Relaxed structures: Sr3Sb2S4Te2

One point defect at a time was put into Sr3Sb2S4Te2: S vacancy (next to 3 Sb and 3 Sr); Te interstitial. The perfect cell has 33 atoms. Its lattice was held, and the atoms relaxed.

Sr3Sb2S4Te2 (R-3m), relaxed in r2SCAN+D3(BJ) (VASP):
{"group": "R-3m", "cell": {"a": 4.214, "c": 61.249}, "sites": [["S", "6c", 0, 0, 0.0851], ["S", "6c", 0, 0, 0.3619], ["Sb", "6c", 0, 0, 0.4463], ["Sr", "3a", 0, 0, 0], ["Sr", "6c", 0, 0, 0.2763], ["Te", "6c", 0, 0, 0.1924]]}

Sr3Sb2S4Te2 (started in R-3m), relaxed in rev-vdW-DF2 (VASP) (doubtful: it relaxed to a cell whose proportions differ from the given one's by over 8%):
{"group": "C2/m", "cell": {"a": 7.319, "b": 4.225, "c": 20.45, "beta": 96.85}, "sites": [["S", "4i", 0.0852, 0, 0.2558], ["S", "4i", 0.1381, 0.5, 0.9142], ["Sb", "4i", 0.0532, 0.5, 0.6596], ["Sr", "2a", 0, 0, 0], ["Sr", "4i", 0.2239, 0.5, 0.1717], ["Te", "4i", 0.1913, 0, 0.5737]]}

A neutral S vacancy (next to 3 Sb and 3 Sr) in Sr3Sb2S4Te2 (R-3m), 33-atom cell, relaxed in r2SCAN+D3(BJ) (VASP):
32
Lattice="0 7.2995 0 6.3215 -3.6497 0 -2.1072 -1.2166 -20.4162" pbc="T T T"
Sr 2.107 -1.217 -20.385
Sr 0 2.433 -20.378
Sr 4.214 2.433 -20.378
S 4.188 -2.418 -18.601
S 2.107 1.187 -18.601
S 0.026 4.881 -18.602
Sr -0.055 0.031 -16.867
Sr 4.269 0.031 -16.866
Sr 2.107 3.587 -16.867
S 0 2.433 -15.261
S 4.214 2.433 -15.261
Sb 4.031 -2.327 -13.59
Sb 2.108 1.005 -13.59
Sb 0.183 4.972 -13.589
Te 0.023 -0.013 -11.895
Te 4.192 -0.013 -11.895
Te 2.108 3.676 -11.895
Te 2.107 -1.217 -8.647
Te 0 2.433 -8.632
Te 4.214 2.433 -8.632
Sb 4.206 -2.429 -6.921
Sb 2.107 1.207 -6.921
Sb 0.008 4.871 -6.92
S 0.004 -0.002 -5.186
S 4.211 -0.002 -5.185
S 2.107 3.654 -5.186
Sr 2.108 -1.216 -3.476
Sr 0 2.433 -3.481
Sr 4.214 2.433 -3.481
S 4.215 -2.438 -1.701
S 2.103 1.22 -1.701
S 0.003 4.868 -1.701

A neutral S vacancy (next to 3 Sb and 3 Sr) in Sr3Sb2S4Te2 (R-3m), 33-atom cell, relaxed in rev-vdW-DF2 (VASP) (doubtful: it relaxed to a cell whose proportions differ from the given one's by over 8%):
32
Lattice="0 7.3187 0 6.3382 -3.6594 0 -2.1127 -1.2198 -20.3042" pbc="T T T"
Sr 2.113 -1.22 -20.276
Sr 0 2.44 -20.271
Sr 4.225 2.44 -20.271
S 4.203 -2.426 -18.491
S 2.113 1.193 -18.491
S 0.023 4.892 -18.491
Sr -0.053 0.031 -16.763
Sr 4.279 0.031 -16.763
Sr 2.113 3.598 -16.763
S 0 2.44 -15.146
S 4.226 2.44 -15.146
Sb 4.059 -2.343 -13.471
Sb 2.113 1.027 -13.471
Sb 0.166 4.975 -13.471
Te 0.013 -0.007 -11.742
Te 4.213 -0.007 -11.742
Te 2.113 3.674 -11.742
Te 2.113 -1.22 -8.691
Te 0 2.44 -8.663
Te 4.225 2.439 -8.663
Sb 4.215 -2.434 -6.924
Sb 2.112 1.207 -6.924
Sb 0.011 4.885 -6.924
S 0.003 -0.002 -5.177
S 4.223 -0.002 -5.176
S 2.113 3.663 -5.177
Sr 2.113 -1.22 -3.477
Sr 0 2.44 -3.48
Sr 4.225 2.439 -3.48
S 4.226 -2.444 -1.697
S 2.109 1.223 -1.697
S 0.003 4.881 -1.698

A neutral Te interstitial in Sr3Sb2S4Te2 (R-3m), 33-atom cell, relaxed in r2SCAN+D3(BJ) (VASP):
34
Lattice="0 7.2995 0 6.3215 -3.6497 0 -2.1072 -1.2166 -20.4162" pbc="T T T"
Sr 0.054 2.386 -20.412
S 4.232 -2.482 -18.722
S 2.13 1.163 -18.722
S 0.019 4.812 -18.724
Sr -0.023 -0.065 -17.033
Sr 4.205 -0.061 -17.023
Sr 2.096 3.597 -17.03
S 2.05 -1.252 -15.368
S -0.016 2.345 -15.39
S 4.149 2.359 -15.372
Sb 4.064 -2.489 -13.736
Sb 1.978 1.154 -13.715
Sb -0.123 4.768 -13.747
Te -0.165 -0.145 -12.094
Te 4.106 -0.069 -12.03
Te 2.026 3.63 -12.006
Te 1.086 1.33 -9.402
Te -0.79 3.159 -8.734
Te 2.25 -1.428 -8.36
Te 4.483 2.652 -8.392
Sb 2.4 1.204 -6.901
Sb 4.326 -2.313 -6.622
Sb 0.099 5.077 -6.626
S 2.307 3.628 -5.085
S 0.177 -0.019 -5.032
S 4.29 -0.015 -5
Sr 2.214 -1.26 -3.361
Sr 0.134 2.42 -3.42
Sr 4.324 2.411 -3.375
S 4.312 -2.467 -1.695
S 2.182 1.184 -1.69
S 0.08 4.818 -1.693
Sr 4.265 -0.044 -0.001
Sr 0.05 7.255 0

A neutral Te interstitial in Sr3Sb2S4Te2 (R-3m), 33-atom cell, relaxed in rev-vdW-DF2 (VASP) (doubtful: it relaxed to a cell whose proportions differ from the given one's by over 8%):
34
Lattice="0 7.3187 0 6.3382 -3.6594 0 -2.1127 -1.2198 -20.3042" pbc="T T T"
Sr 0.051 2.397 -20.3
S 4.236 -2.485 -18.621
S 2.128 1.169 -18.62
S 0.013 4.826 -18.622
Sr -0.033 -0.066 -16.939
Sr 4.203 -0.059 -16.928
Sr 2.091 3.605 -16.934
S 2.042 -1.26 -15.288
S -0.036 2.348 -15.309
S 4.151 2.368 -15.291
Sb 4.075 -2.504 -13.655
Sb -0.116 4.768 -13.666
Sb 1.98 1.152 -13.621
Te -0.18 -0.159 -11.985
Te 4.106 -0.071 -11.921
Te 2.025 3.631 -11.883
Te 1.103 1.312 -9.353
Te -0.8 3.184 -8.722
Te 2.265 -1.454 -8.376
Te 4.504 2.667 -8.396
Sb 2.418 1.2 -6.824
Sb 4.372 -2.325 -6.612
Sb 0.111 5.071 -6.611
S 2.292 3.615 -5.069
S 0.194 0.025 -5.016
S 4.334 -0.006 -4.955
Sr 2.225 -1.258 -3.358
Sr 0.138 2.435 -3.379
Sr 4.343 2.433 -3.365
S 4.317 -2.468 -1.687
S 2.195 1.19 -1.683
S 0.084 4.847 -1.684
Sr 4.273 -0.038 -0.001
Sr 0.048 7.28 0.002
